Relaxed structures from a DFT study of these cases:
- dissolved Al in Ti (P63/mmc)
- Al on Ti's site in Ti (P63/mmc)
- Al migration by the vacancy mechanism in Ti (P63/mmc)

They can include metastable forms and reference structures, such as a clean host or a free molecule. Learned potentials proposed many of the starting structures, and made any amorphous part.

The perfect supercell (Ti96), relaxed in r2SCAN:
96
Lattice="11.7438 0 0 -5.8719 10.1705 0 0 0 13.9178" pbc="T T T"
Ti -0.005 1.695 1.159
Ti 2.93 1.696 1.159
Ti 5.867 1.695 1.159
Ti 8.802 1.696 1.16
Ti -1.472 4.237 1.16
Ti 1.463 4.239 1.16
Ti 4.399 4.238 1.159
Ti 7.335 4.239 1.16
Ti -2.941 6.78 1.159
Ti -0.006 6.782 1.159
Ti 2.931 6.78 1.159
Ti 5.866 6.781 1.159
Ti -4.408 9.323 1.159
Ti -1.473 9.324 1.16
Ti 1.464 9.323 1.159
Ti 4.399 9.324 1.159
Ti 1.465 0.846 3.479
Ti 4.4 0.847 3.479
Ti 7.337 0.846 3.479
Ti 10.273 0.847 3.479
Ti -0.002 3.388 3.479
Ti 2.933 3.39 3.479
Ti 5.87 3.389 3.479
Ti 8.805 3.39 3.479
Ti -1.471 5.931 3.479
Ti 1.464 5.933 3.479
Ti 4.401 5.931 3.479
Ti 7.337 5.933 3.479
Ti -2.938 8.474 3.479
Ti -0.003 8.475 3.479
Ti 2.934 8.474 3.479
Ti 5.869 8.475 3.479
Ti -0.005 1.695 5.799
Ti 2.93 1.696 5.798
Ti 5.867 1.695 5.798
Ti 8.802 1.696 5.798
Ti -1.473 4.237 5.799
Ti 1.463 4.239 5.799
Ti 4.399 4.237 5.799
Ti 7.335 4.239 5.799
Ti -2.941 6.78 5.799
Ti -0.006 6.782 5.799
Ti 2.931 6.78 5.799
Ti 5.866 6.781 5.798
Ti -4.409 9.323 5.799
Ti -1.473 9.324 5.799
Ti 1.463 9.323 5.799
Ti 4.399 9.324 5.799
Ti 1.465 0.846 8.118
Ti 4.401 0.847 8.118
Ti 7.337 0.846 8.118
Ti 10.272 0.847 8.118
Ti -0.002 3.389 8.118
Ti 2.933 3.39 8.118
Ti 5.87 3.389 8.118
Ti 8.805 3.39 8.118
Ti -1.47 5.931 8.118
Ti 1.465 5.932 8.118
Ti 4.401 5.931 8.118
Ti 7.336 5.933 8.118
Ti -2.938 8.474 8.118
Ti -0.003 8.475 8.118
Ti 2.934 8.474 8.118
Ti 5.869 8.475 8.118
Ti -0.005 1.695 10.438
Ti 2.931 1.696 10.438
Ti 5.867 1.695 10.438
Ti 8.802 1.696 10.438
Ti -1.472 4.237 10.438
Ti 1.462 4.239 10.438
Ti 4.399 4.238 10.438
Ti 7.335 4.239 10.438
Ti -2.941 6.78 10.438
Ti -0.005 6.781 10.438
Ti 2.931 6.78 10.437
Ti 5.866 6.781 10.438
Ti -4.408 9.322 10.438
Ti -1.473 9.324 10.438
Ti 1.463 9.323 10.438
Ti 4.399 9.324 10.438
Ti 1.466 0.846 12.757
Ti 4.401 0.847 12.757
Ti 7.337 0.846 12.757
Ti 10.272 0.847 12.758
Ti -0.002 3.388 12.757
Ti 2.933 3.39 12.757
Ti 5.87 3.389 12.758
Ti 8.805 3.39 12.758
Ti -1.47 5.931 12.757
Ti 1.465 5.932 12.757
Ti 4.402 5.932 12.757
Ti 7.337 5.933 12.757
Ti -2.938 8.474 12.757
Ti -0.002 8.475 12.757
Ti 2.934 8.474 12.757
Ti 5.87 8.475 12.758
